Relaxed surfaces of Ba2Si2Cu5 (C2/m)

Miller indices refer to the conventional cell with roughly a = 15.1 Å, b = 4.2 Å, c = 6.1 Å, beta = 90.8°. A slab's termination, or an adsorbate's site, needn't be the most stable one. Unless it was free, the lattice is the bulk crystal's, which may come from another functional.

A (001) slab (4 Ba, 10 Cu and 4 Si atoms), relaxed in RPBE:
18
Lattice="4.2721 0 0 2.136 7.723 0 0 0 26.7121" pbc="T T F"
Ba 2.136 2.173 8.098
Cu 4.272 6.696 9.427
Si 2.136 5.504 9.511
Cu 4.272 4.225 9.636
Cu 4.272 0.088 10.164
Cu 2.136 1.086 10.944
Cu 2.136 3.603 10.951
Si 4.272 2.322 11.199
Ba 4.272 5.81 12.589
Ba 2.136 2.202 14.123
Si 2.136 5.69 15.513
Cu 4.272 4.409 15.761
Cu 4.272 6.926 15.768
Cu 4.272 0.201 16.548
Cu 2.136 3.787 17.076
Si 4.272 2.508 17.201
Cu 2.136 1.316 17.286
Ba 4.272 5.839 18.615

A (001) slab with N added as an adsorbate (8 Ba, 20 Cu, 1 N and 8 Si atoms), relaxed in RPBE with the first 20 atoms held:
37
Lattice="2.136 7.723 0 -8.5442 0 0 0 0 26.7121" pbc="T T F"
Ba -6.408 2.173 6.848
Ba -2.136 2.173 6.848
Cu -4.272 6.696 8.177
Cu 0 6.696 8.177
Si -6.408 5.504 8.261
Si -2.136 5.504 8.261
Cu -4.272 4.225 8.386
Cu 0 4.225 8.386
Cu -4.272 0.088 8.914
Cu 0 0.088 8.914
Cu -6.408 1.086 9.694
Cu -2.136 1.086 9.694
Cu -6.408 3.603 9.701
Cu -2.136 3.603 9.701
Si -4.272 2.322 9.949
Si 0 2.322 9.949
Ba -4.272 5.81 11.339
Ba 0 5.81 11.339
Ba -6.408 2.202 12.873
Ba -2.136 2.202 12.873
Si -2.22 5.763 14.201
Si -6.514 5.787 14.257
Cu -4.349 4.421 14.401
Cu -0.076 4.511 14.493
Cu -0.114 7.027 14.528
Cu -4.405 6.879 14.741
Cu -4.375 0.201 15.347
Cu -0.154 0.287 15.337
Cu -6.52 3.846 15.732
Si -4.469 2.506 15.847
Cu -2.095 3.959 15.794
Si -0.012 2.584 15.934
Cu -6.531 1.322 16.074
Cu -2.207 1.458 16.206
N -3.303 3.031 17.068
Ba -0.013 6.006 17.376
Ba -4.306 5.278 17.637

A (001) slab with N added as an adsorbate (8 Ba, 20 Cu, 1 N and 8 Si atoms), relaxed in RPBE with the first 20 atoms held:
37
Lattice="2.136 7.723 0 -8.5442 0 0 0 0 26.7121" pbc="T T F"
Ba -6.408 2.173 6.848
Ba -2.136 2.173 6.848
Cu -4.272 6.696 8.177
Cu 0 6.696 8.177
Si -6.408 5.504 8.261
Si -2.136 5.504 8.261
Cu -4.272 4.225 8.386
Cu 0 4.225 8.386
Cu -4.272 0.088 8.914
Cu 0 0.088 8.914
Cu -6.408 1.086 9.694
Cu -2.136 1.086 9.694
Cu -6.408 3.603 9.701
Cu -2.136 3.603 9.701
Si -4.272 2.322 9.949
Si 0 2.322 9.949
Ba -4.272 5.81 11.339
Ba 0 5.81 11.339
Ba -6.408 2.202 12.873
Ba -2.136 2.202 12.873
Si -6.503 5.757 14.247
Si -2.231 5.747 14.265
Cu -4.341 4.383 14.486
Cu -0.146 4.465 14.482
Cu -0.12 6.973 14.508
Cu -4.334 6.902 14.62
Cu -0.084 0.237 15.245
Cu -4.361 0.2 15.491
Cu -6.551 3.806 15.672
Si -0.063 2.539 15.89
Cu -2.164 3.897 15.943
Cu -2.199 1.352 15.997
Cu -6.527 1.337 16.09
Si -4.424 2.542 16.111
N -3.566 3.487 17.296
Ba -0.123 5.86 17.348
Ba -4.426 5.734 17.56

A (001) slab with N added as an adsorbate (8 Ba, 20 Cu, 1 N and 8 Si atoms), relaxed in RPBE with the first 20 atoms held:
37
Lattice="2.136 7.723 0 -8.5442 0 0 0 0 26.7121" pbc="T T F"
Ba -6.408 2.173 6.848
Ba -2.136 2.173 6.848
Cu -4.272 6.696 8.177
Cu 0 6.696 8.177
Si -6.408 5.504 8.261
Si -2.136 5.504 8.261
Cu -4.272 4.225 8.386
Cu 0 4.225 8.386
Cu -4.272 0.088 8.914
Cu 0 0.088 8.914
Cu -6.408 1.086 9.694
Cu -2.136 1.086 9.694
Cu -6.408 3.603 9.701
Cu -2.136 3.603 9.701
Si -4.272 2.322 9.949
Si 0 2.322 9.949
Ba -4.272 5.81 11.339
Ba 0 5.81 11.339
Ba -6.408 2.202 12.873
Ba -2.136 2.202 12.873
Si -6.417 5.562 14.136
Si -2.127 5.526 14.171
Cu 0.001 4.336 14.578
Cu -4.265 6.789 14.63
Cu -0.014 0.215 14.717
Cu -4.255 0.219 14.79
Cu -4.282 4.413 14.845
Cu 0.005 6.651 15.176
Cu -6.441 3.63 15.715
Cu -2.118 3.55 15.704
Si -0.002 2.311 15.811
Si -4.273 2.311 15.913
Cu -6.409 1.186 16.032
Cu -2.131 1.205 16.415
N 0.016 7.151 17.141
Ba -6.312 6.499 17.545
Ba -2.189 6.45 17.559

A (001) slab (8 Ba, 20 Cu and 8 Si atoms), relaxed in RPBE with the first 20 atoms held:
36
Lattice="2.136 7.723 0 -8.5442 0 0 0 0 26.7121" pbc="T T F"
Ba -6.408 2.173 6.848
Ba -2.136 2.173 6.848
Cu -4.272 6.696 8.177
Cu 0 6.696 8.177
Si -6.408 5.504 8.261
Si -2.136 5.504 8.261
Cu -4.272 4.225 8.386
Cu 0 4.225 8.386
Cu -4.272 0.088 8.914
Cu 0 0.088 8.914
Cu -6.408 1.086 9.694
Cu -2.136 1.086 9.694
Cu -6.408 3.603 9.701
Cu -2.136 3.603 9.701
Si -4.272 2.322 9.949
Si 0 2.322 9.949
Ba -4.272 5.81 11.339
Ba 0 5.81 11.339
Ba -6.408 2.202 12.873
Ba -2.136 2.202 12.873
Si -6.405 5.697 14.263
Si -2.133 5.695 14.265
Cu -4.268 4.414 14.506
Cu 0.002 4.416 14.511
Cu -4.269 6.931 14.509
Cu 0.002 6.93 14.513
Cu -4.27 0.203 15.306
Cu 0.002 0.204 15.307
Cu -6.405 3.789 15.82
Cu -2.132 3.788 15.824
Cu -6.406 1.325 16.041
Cu -2.134 1.324 16.041
Si -4.27 2.514 15.955
Si 0.003 2.515 15.96
Ba -4.264 5.84 17.349
Ba 0.008 5.842 17.355

A (001) slab with N2 added as an adsorbate (8 Ba, 20 Cu, 2 N and 8 Si atoms), relaxed in RPBE with the first 20 atoms held:
38
Lattice="2.136 7.723 0 -8.5442 0 0 0 0 26.7121" pbc="T T F"
Ba -6.408 2.173 6.848
Ba -2.136 2.173 6.848
Cu -4.272 6.696 8.177
Cu 0 6.696 8.177
Si -6.408 5.504 8.261
Si -2.136 5.504 8.261
Cu -4.272 4.225 8.386
Cu 0 4.225 8.386
Cu -4.272 0.088 8.914
Cu 0 0.088 8.914
Cu -6.408 1.086 9.694
Cu -2.136 1.086 9.694
Cu -6.408 3.603 9.701
Cu -2.136 3.603 9.701
Si -4.272 2.322 9.949
Si 0 2.322 9.949
Ba -4.272 5.81 11.339
Ba 0 5.81 11.339
Ba -6.408 2.202 12.873
Ba -2.136 2.202 12.873
Si -6.404 5.723 14.258
Si -2.133 5.727 14.278
Cu -4.272 4.438 14.52
Cu 0.005 4.438 14.522
Cu -4.269 6.935 14.525
Cu 0.005 6.938 14.52
Cu -4.269 0.234 15.277
Cu 0.003 0.227 15.284
Cu -6.407 3.806 15.799
Cu -2.133 3.802 15.789
Si -4.269 2.528 15.938
Si 0.004 2.526 15.946
Cu -6.406 1.345 16.029
Cu -2.131 1.346 16.03
Ba -4.239 5.841 17.438
Ba -0.032 5.852 17.433
N -2.005 5.876 19.54
N -2.975 5.898 20.153
